Relaxed structures: amorphous W56Zr36Ni8

A learned potential made each cell by melting and quenching, and DFT then relaxed it at 0 K.

A cell of the glass, with its volume free (8 Ni, 56 W and 36 Zr atoms), relaxed in r2SCAN:
100
Lattice="12.27 0 0 0 12.27 0 0 0 12.27" pbc="T T T"
Zr 8.119 7.846 0.086
W 10.514 9.13 0.373
Zr 10.242 12.091 0.674
Ni 3.241 1.241 0.859
Zr 4.172 10.982 1.031
Zr 7.211 3.113 1.225
W 12.216 4.653 1.194
Zr 0.815 7.702 1.165
W 2.741 5.301 1.441
Zr 5.791 6.162 1.417
Ni 8.503 5.611 1.485
W 1.419 12.062 1.468
W 4.467 3.351 1.648
W 11.957 1.645 2.014
Ni 9.131 1.758 2.006
W 6.378 9.319 2.062
W 10.599 7.264 2.172
Zr 3.566 8.074 2.308
W 8.963 9.872 2.311
Zr 6.878 0.043 2.45
W 10.047 4.168 2.568
Zr 11.834 10.22 2.84
Zr 1.89 3.059 3.039
W 8.177 7.554 3.167
Zr 3.777 0.68 3.414
W 2.298 10.448 3.511
Zr 9.794 0.081 3.772
Zr 0.403 5.794 3.776
Ni 0.842 8.317 3.908
W 5.299 2.848 4.021
Zr 6.835 5.2 4.004
W 4.968 10.386 4.064
W 11.571 2.984 4.239
Zr 3.725 5.363 4.162
W 5.623 7.844 4.291
Zr 8.473 2.801 4.55
W 9.753 5.761 4.639
Zr 0.731 0.41 4.723
W 7.679 10.158 4.666
W 10.427 8.368 4.899
Ni 10.615 10.75 5.474
Zr 3.06 8.261 5.67
Zr 6.084 0.536 5.814
W 7.72 7.624 5.797
W 3.371 11.37 5.911
W 10.427 1.401 6.067
Zr 0.756 9.959 6.131
Zr 3.229 2.112 6.271
W 0.105 7.101 6.279
W 5.694 3.649 6.379
Zr 1.474 4.685 6.517
W 7.961 5.076 6.67
W 8.729 11.882 6.788
Zr 10.795 4.133 6.861
Zr 5.147 6.425 6.853
Zr 5.83 9.773 7.111
W 9.823 6.88 7.273
W 0.33 2.085 7.442
Zr 8.02 2.428 7.576
W 8.688 9.516 7.638
W 11.306 11.742 7.763
W 1.672 0.029 7.876
W 11.231 8.84 8.084
W 4.398 0.08 8.325
W 3.061 10.002 8.298
W 7.466 7.115 8.496
W 1.591 7.787 8.543
W 5.27 2.394 8.729
W 6.432 4.641 8.892
W 11.704 6.222 8.95
Zr 3.293 4.905 9.077
W 4.441 8.065 9.224
Zr 7.221 12.139 9.241
Zr 10.055 1.678 9.265
W 9.371 4.718 9.292
W 2.65 2.053 9.378
W 0.639 10.384 9.413
Zr 0.055 3.706 9.765
Ni 9.508 7.637 9.883
W 7.11 9.194 9.97
Zr 9.895 10.572 10.205
W 4.886 10.614 10.279
W 7.533 2.709 10.493
W 5.889 6.524 10.617
W 11.949 8.308 10.706
W 2.665 11.985 10.679
Zr 0.183 0.771 10.778
W 0.984 5.976 11.186
Zr 2.483 9.128 11.233
Zr 5.216 1.086 11.425
W 5.025 4.034 11.434
W 7.911 5.116 11.398
W 3.477 6.407 11.548
W 10.674 6.117 11.768
Zr 2.112 3.192 11.922
Ni 8.067 0.898 12.019
Zr 10.211 3.082 12.05
W 5.266 8.606 12.02
Ni 0.249 10.595 12.045
W 7.147 10.769 12.134

A cell of the glass, with its volume free (8 Ni, 56 W and 36 Zr atoms), relaxed in r2SCAN:
100
Lattice="12.2186 0 0 0 12.2186 0 0 0 12.2186" pbc="T T T"
W 0.22 0.072 0.083
W 6.61 4.711 0.11
Zr 9.825 11.649 0.255
W 4.005 5.77 0.501
Zr 6.095 7.798 0.474
Zr 1.941 3.583 0.699
Zr 1.051 6.87 0.683
W 4.337 10.466 0.742
Ni 4.701 1.101 0.845
Zr 9.199 2.698 0.859
Zr 1.672 10.121 0.878
Zr 6.983 11.258 1.025
W 11.45 4.551 1.121
W 8.768 5.667 1.149
W 8.65 8.474 1.218
W 11.143 9.156 1.276
W 3.562 8.025 1.913
W 11.787 1.85 1.971
Zr 4.778 3.32 1.971
Zr 2.175 0.843 2.444
W 7.032 1.981 2.357
W 10.786 6.822 2.44
Ni 7.449 4.329 2.847
Zr 9.325 0.62 3.044
W 2.809 5.462 2.982
Zr 5.631 6.088 3.128
Zr 4.893 0.264 3.193
W 1.14 8.301 3.206
Zr 5.986 9.217 3.245
Zr 12.01 11.172 3.236
W 9.069 10.035 3.28
W 2.964 10.251 3.324
W 8.366 7.045 3.47
W 0.828 3.387 3.723
Zr 9.958 4.029 3.676
W 0.371 5.922 4.021
W 3.268 2.918 4.377
W 10.975 8.646 4.36
W 11.603 1.372 4.724
Zr 7.114 11.654 4.907
Ni 2.185 12.146 4.938
Zr 6.245 2.84 5.046
Zr 3.271 7.516 4.972
W 7.581 5.384 5.348
W 8.95 1.887 5.38
Ni 4.647 5.072 5.442
W 9.927 11.316 5.549
W 1.461 9.617 5.6
W 2.082 4.926 5.68
Zr 4.463 10.169 5.683
Zr 8.387 8.724 5.828
Zr 10.296 6.315 5.951
W 11.551 3.783 6.1
Zr 4.381 0.867 6.163
W 0.086 11.615 6.521
W 0.741 7.266 6.562
Zr 5.736 7.368 6.622
Ni 11.048 9.269 6.679
Zr 1.477 2.164 6.824
Ni 4.013 3.203 7.066
W 8.227 0.278 7.39
W 10.799 1.282 7.409
Zr 8.868 3.636 7.392
W 2.471 11.466 7.526
W 6.01 4.632 7.599
W 7.998 6.44 7.93
W 0.654 5.074 8.047
Zr 3.31 5.45 8.204
Zr 3.353 8.671 8.152
Zr 5.26 11.245 8.265
W 0.676 9.592 8.352
Zr 6.327 1.91 8.632
Zr 7.459 9.178 8.586
Zr 10.234 10.928 8.748
W 10.301 8.155 8.808
W 3.399 1.327 8.925
Ni 11.416 3.128 8.947
W 10.332 5.627 9.001
W 0.526 0.484 9.305
W 0.595 7.242 9.551
W 1.715 3.06 9.784
W 7.425 4.334 9.806
Zr 9.361 1.551 9.894
Zr 5.539 6.593 9.877
W 7.49 11.671 10.143
W 2.749 10.997 10.252
Ni 2.569 5.485 10.708
W 8.246 6.886 10.715
W 5.56 9.768 10.689
Zr 4.532 3.433 10.78
W 0.16 4.945 10.822
W 5.055 0.263 10.888
Zr 12.06 9.639 10.915
W 9.688 4.264 11.019
Zr 3.15 8.19 11.113
W 8.925 9.424 11.061
W 11.841 2.362 11.395
W 2.527 0.989 11.607
W 10.644 7 11.635
W 6.935 1.966 11.677

A cell of the glass, with its volume free (8 Ni, 56 W and 36 Zr atoms), relaxed in r2SCAN:
100
Lattice="12.2332 0 0 0 12.2332 0 0 0 12.2332" pbc="T T T"
W 4.493 6.219 0.011
W 11.546 3.024 0.117
W 1.372 6.635 0.143
W 8 8.858 0.129
Zr 2.359 3.939 0.271
W 8.33 2.544 0.471
Zr 7.447 5.699 0.646
Ni 0.391 10.885 0.695
Zr 10.379 6.941 0.779
W 6.39 0.782 0.907
W 5.637 8.351 1.337
W 2.666 10.008 1.342
W 11.05 0.894 1.393
Zr 10.158 10.27 1.549
Ni 4.819 4.5 1.615
W 7.141 10.622 1.961
Zr 3.906 1.565 2.098
W 0.468 5.306 2.166
W 0.898 2.51 2.316
Zr 3.188 7.201 2.349
Zr 0.362 8.444 2.455
Zr 10.031 3.772 2.567
W 4.447 11.122 2.686
Zr 8.775 0.852 2.842
Zr 6.656 3.24 2.835
W 8.227 8.045 2.769
Zr 1.152 11.725 2.943
W 5.92 6.348 3.065
Zr 3.224 4.278 3.464
Ni 10.787 11.533 3.939
Ni 10.644 9.104 4.007
Zr 6.344 0.179 4.119
Zr 10.666 6.396 4.126
W 11.581 1.59 4.245
Zr 5.783 9.148 4.214
W 8.538 10.43 4.193
W 7.997 5.448 4.402
W 0.378 3.972 4.527
W 1.383 6.446 4.569
Zr 2.448 9.185 4.644
Zr 2.22 1.63 4.751
W 4.026 6.686 5.064
W 4.789 2.167 5.422
W 5.645 4.643 5.423
W 8.709 8.233 5.601
W 7.317 2.684 5.684
Zr 3.952 11.408 5.732
Ni 6.499 7.062 5.771
Zr 9.966 3.667 5.863
Zr 9.141 0.487 5.956
Zr 0.379 11.74 6.069
Zr 11.913 8.52 6.189
Ni 10.104 10.468 6.256
Zr 2.824 4.242 6.568
W 0.002 5.519 6.701
W 4.55 8.753 6.764
W 7.315 10.181 6.762
W 0.557 2.607 7.095
W 9.904 6.548 7.099
W 2.198 7.149 7.119
Zr 6.257 0.459 7.549
W 3.247 1.24 7.453
Zr 7.64 5.101 7.57
W 4.834 6.014 7.564
W 1.959 9.814 7.634
W 8.346 2.315 8.131
W 10.96 1.222 8.187
W 6.674 7.957 8.207
W 9.484 8.978 8.167
W 5.504 3.214 8.438
W 11.658 10.547 8.51
Ni 0.918 4.668 8.733
W 1.316 0.318 8.893
Zr 10.464 4.32 8.875
Zr 4.659 10.559 8.855
W 9.055 11.766 8.872
Zr 12.212 7.542 9.175
W 3.749 8.073 9.197
W 2.968 2.936 9.277
Zr 2.84 5.634 9.848
W 7.48 10.044 9.868
W 0.387 2.544 10.024
W 5.94 5.64 9.968
Zr 8.818 6.885 10.16
W 6.994 1.058 10.333
W 7.842 3.862 10.314
Zr 4.138 0.825 10.399
Zr 1.888 10.348 10.541
W 9.712 1.921 10.583
W 10.029 9.565 10.715
W 5.985 8.119 10.837
Zr 11.402 12.046 10.949
W 12.087 5.231 11.007
Zr 5.423 3.238 11.693
W 3.246 8.346 11.749
Ni 9.717 4.668 11.81
W 12.178 8.685 11.804
Zr 5.276 10.696 11.937
W 8.51 11.873 12.015
Zr 1.647 0.893 12.226

A cell of the glass, with its volume free (8 Ni, 56 W and 36 Zr atoms), relaxed in r2SCAN:
100
Lattice="12.2203 0 0 0 12.2203 0 0 0 12.2203" pbc="T T T"
Ni 7.6 1.892 0.216
W 4.973 8.18 0.504
W 11.619 10.566 0.525
W 7.939 8.036 0.673
W 6.836 10.494 0.816
Ni 0.419 5.691 1.25
W 4.367 5.326 1.277
Zr 2.046 9.211 1.264
W 8.862 5.527 1.363
Zr 11.077 7.725 1.383
W 9.58 2.97 1.453
Ni 8.344 0.118 1.645
Zr 5.552 0.862 1.656
W 6.505 3.841 1.787
Zr 2.089 0.047 2.016
W 3.688 2.898 2.105
Zr 10.816 0.389 2.286
Zr 0.441 2.758 2.391
W 6.501 6.409 2.359
Zr 9.318 9.955 2.364
W 4.527 10.414 2.42
Ni 7.786 2.026 2.822
W 4.026 7.679 2.983
W 6.639 8.98 2.982
Zr 2.073 5.216 3.222
W 12.218 10.197 3.193
Zr 11.062 5.29 3.331
W 8.758 7.25 3.473
W 1.062 7.817 3.6
Zr 7.16 11.743 3.937
W 2.57 10.127 4.12
Zr 4.787 4.779 4.237
Zr 7.965 4.665 4.341
W 4.051 0.108 4.358
Zr 9.803 2.209 4.382
W 2.718 2.401 4.53
Zr 5.938 2.132 4.632
W 10.306 11.243 4.835
W 6.317 7.227 4.945
Zr 0.595 0.424 4.994
W 0.232 3.593 5.13
Zr 10.654 8.268 5.111
W 4.989 9.734 5.144
W 8.021 9.553 5.39
W 0.573 6.42 5.719
Zr 3.47 7.367 5.763
W 10.247 5.091 6.098
Zr 0.974 9.43 6.199
W 2.573 4.742 6.275
W 8.743 0.134 6.544
W 8.499 7.002 6.719
W 4.209 2.703 6.878
Zr 5.878 5.365 7.021
Zr 6.024 11.671 6.992
Zr 3.019 12.103 6.96
Zr 10.854 2.193 7.054
Zr 7.568 2.607 7.134
W 1.548 2.409 7.185
W 6.329 8.419 7.305
W 11.006 10.931 7.271
W 0.143 4.76 7.722
W 3.936 9.431 7.831
Zr 10.967 7.55 8.316
Zr 8.734 9.851 8.323
W 0.492 0.27 8.504
Zr 1.91 7.138 8.51
W 1.421 9.91 8.765
Zr 9.565 4.504 8.902
W 5.119 1.639 9.033
Ni 7.329 12.138 9.018
W 9.92 0.753 9.051
Zr 2.984 4.359 9.13
W 4.916 7.139 9.141
W 6.269 4.333 9.345
W 7.751 6.915 9.367
W 2.455 1.682 9.612
W 0.011 3.002 9.647
W 4.169 11.428 9.588
W 7.627 2.167 9.947
W 11.203 10.724 9.98
Zr 6.385 9.581 10.155
W 0.059 5.602 10.303
W 3.362 8.843 10.53
Zr 0.214 8.398 10.931
Ni 9.89 2.423 10.995
Ni 4.186 5.723 10.96
Ni 6.045 0.335 11.135
W 9.739 6.588 11.059
Zr 1.677 11.223 11.141
W 9.481 9.141 11.19
Zr 8.869 11.905 11.369
W 8.161 4.189 11.526
Zr 5.16 3.176 11.552
Zr 11.986 1.173 11.71
W 6.536 6.172 11.692
W 3.343 1.148 11.952
Zr 1.95 3.678 12.038
Zr 2.305 6.687 12.142
W 4.306 10.852 12.132
W 11.102 4.319 12.155

A cell of the glass, with its volume free (8 Ni, 56 W and 36 Zr atoms), relaxed in r2SCAN:
100
Lattice="12.2309 0 0 0 12.2309 0 0 0 12.2309" pbc="T T T"
Ni 1.78 9.017 0.016
Ni 0.18 1.19 0.462
W 6.146 5.586 0.597
W 10.244 11.092 0.661
W 8.017 1.536 0.813
W 8.813 6.606 0.946
Zr 11.546 8.076 1.042
Zr 3.486 1.679 1.17
W 10.995 5.207 1.235
W 6.696 8.282 1.2
W 10.422 2.544 1.336
Zr 1.033 3.66 1.303
W 1.906 6.453 1.538
W 7.644 10.852 1.464
Zr 4.407 10.373 1.556
W 3.872 4.681 1.711
W 6.018 2.941 1.963
Zr 1.403 11.674 2.026
W 8.312 4.253 2.433
W 9.127 8.917 2.578
W 10.677 0.439 2.849
Zr 4.493 7.438 2.779
Zr 1.65 8.938 2.83
Ni 11.421 10.21 2.787
Zr 6.055 0.297 3.031
W 0.627 1.677 3.322
W 7.3 6.758 3.264
W 0.34 6.072 3.511
W 9.959 6.522 3.488
W 8.61 1.813 3.594
W 2.115 4.079 3.729
W 5.445 4.882 3.759
Zr 10.951 3.703 4.002
Zr 6.346 9.513 3.971
Zr 3.304 1.356 4.26
W 3.409 10.362 4.381
Zr 8.919 11.068 4.367
Zr 2.816 6.832 4.882
Zr 6.304 2.574 4.968
Zr 11.481 8.846 5.05
Zr 0.725 11.737 5.152
Zr 8.273 4.927 5.308
W 5.206 11.783 5.511
W 5.698 6.594 5.626
Zr 8.449 8.19 5.637
W 0.81 2.524 5.84
Ni 7.718 0.483 5.909
Zr 10.392 1.208 5.852
W 10.788 6.216 5.977
Zr 3.542 3.998 6.145
W 0.889 5.171 6.116
W 2.021 9.149 6.183
W 4.784 8.816 6.471
Ni 10.816 3.829 6.816
W 6.854 10.516 7.02
W 8.256 2.751 7.103
W 9.778 10.81 7.106
W 6.197 4.589 7.377
Zr 2.556 1.335 7.478
W 0.723 7.394 7.526
Zr 5.77 1.367 7.614
Zr 3.744 10.954 7.729
Ni 8.933 5.542 7.797
Zr 3.581 6.428 7.902
Zr 0.28 10.397 7.978
W 6.905 7.172 8.076
Zr 10.044 8.088 8.194
W 8.605 0.45 8.513
Zr 1.219 3.915 8.563
Zr 11.755 1.046 8.673
W 11.409 5.774 8.725
W 5.192 8.8 9.132
Zr 9.751 3.364 9.197
Zr 4.306 3.462 9.162
W 7.966 9.619 9.151
Ni 2.11 11.882 9.438
Zr 2.318 8.819 9.496
W 6.109 11.519 9.498
W 7.311 4.611 9.728
W 10.322 10.805 9.757
Ni 4.357 0.965 10.065
W 7.219 1.941 10.19
W 5.129 5.871 10.247
W 11.622 8.619 10.438
Zr 2.031 1.893 10.764
W 7.21 7.337 10.783
W 9.989 6.23 10.88
W 3.82 10.814 10.967
Zr 11.718 3.682 11.094
Zr 0.892 6.379 11.051
W 10.12 1.252 11.164
Zr 0.542 11.217 11.228
W 8.228 11.686 11.164
W 3.076 4.616 11.515
W 6.243 9.841 11.462
W 5.485 3.181 11.717
W 9.051 8.983 11.697
W 8.618 3.964 11.955
Zr 4.023 7.719 11.969
W 5.726 0.337 12.175

A cell of the glass, with its volume free (8 Ni, 56 W and 36 Zr atoms), relaxed in r2SCAN:
100
Lattice="12.245 0 0 0 12.245 0 0 0 12.245" pbc="T T T"
W 3.536 2.607 0.052
W 10.511 8.653 0.179
Zr 3.258 9.815 0.349
W 7.38 0.234 0.527
W 9.95 5.983 0.531
W 4.699 0.198 0.657
Zr 1.718 0.228 0.797
W 4.089 7.115 0.847
Zr 11.054 1.256 0.862
Zr 0.845 7.213 0.92
W 6.185 2.542 1.033
W 4.836 4.659 1.243
W 7.948 7.875 1.344
W 1.132 3.064 1.57
Zr 5.9 9.827 1.618
Zr 9.201 10.832 1.981
Zr 0.258 9.914 2.147
W 10.407 3.585 2.167
W 8.447 1.833 2.327
Ni 0.047 5.255 2.4
W 10.289 7.728 2.565
Zr 8.02 5.11 2.657
Zr 3.593 1.861 2.859
Zr 2.658 5.406 2.87
W 3.422 11.123 2.942
W 2.99 8.385 2.985
Zr 5.632 6.822 3.243
W 6.001 3.409 3.441
Zr 6.341 0.173 3.472
Zr 1.002 0.134 3.606
W 10.341 0.753 3.841
W 12.166 2.649 3.99
Zr 7.651 9.295 4.002
W 10.664 4.954 4.35
Zr 0.225 7.367 4.361
W 4.827 9.513 4.469
Zr 10.713 9.96 4.655
Zr 8.62 2.905 4.795
Zr 9.23 7.162 5.132
Zr 3.938 3.605 5.283
Ni 6.133 5.023 5.291
Zr 1.744 9.854 5.39
W 3.976 12.169 5.415
Zr 1.026 4.727 5.525
W 1.771 1.704 5.817
W 8.869 0.129 5.916
Zr 3.355 6.947 5.867
W 12.006 0.139 6.117
W 6.5 10.886 6.156
Zr 6.301 1.676 6.402
Zr 6.391 7.556 6.409
Zr 11.066 2.808 6.734
W 8.551 9.423 6.81
Zr 8.122 4.918 6.858
W 10.911 5.739 6.954
W 4.282 9.577 7.021
Ni 0.917 6.756 7.13
W 11.315 8.416 7.142
Ni 10.401 10.744 7.131
Ni 2.422 3.797 7.37
W 2.475 11.608 7.544
W 3.843 1.742 7.743
Zr 5.145 4.502 7.925
W 9.085 7.337 8.218
W 1.967 8.617 8.298
W 5.215 11.808 8.309
W 10.58 0.436 8.414
W 1.065 1.56 8.454
W 0.288 10.648 8.459
W 7.881 11.834 8.471
Zr 8.373 2.383 8.566
W 2.557 5.874 8.823
W 4.591 7.452 8.753
W 6.819 9.239 8.899
Zr 0.332 4.371 9.025
W 6.897 6.343 9.329
W 3.12 3.289 9.743
W 3.835 9.829 9.682
Zr 9.941 9.872 9.681
Zr 9.568 5.04 9.852
W 10.889 2.366 10.1
Zr 11.862 7.167 10.088
Ni 6.966 4.051 10.177
Zr 3.066 0.241 10.347
Zr 5.826 1.747 10.321
W 12.08 12.231 10.615
W 9.064 0.331 10.742
W 4.661 5.367 10.803
W 2.758 7.58 10.836
W 8.579 7.629 10.89
W 5.902 11.036 10.978
Zr 0.752 9.705 11.135
W 1.059 2.348 11.2
W 5.725 8.254 11.294
W 2.106 5.035 11.625
Ni 8.093 9.977 11.835
Zr 8.703 3.151 11.951
W 11.67 4.285 11.953
Ni 10.574 11.046 12.099
W 7.02 5.81 12.169
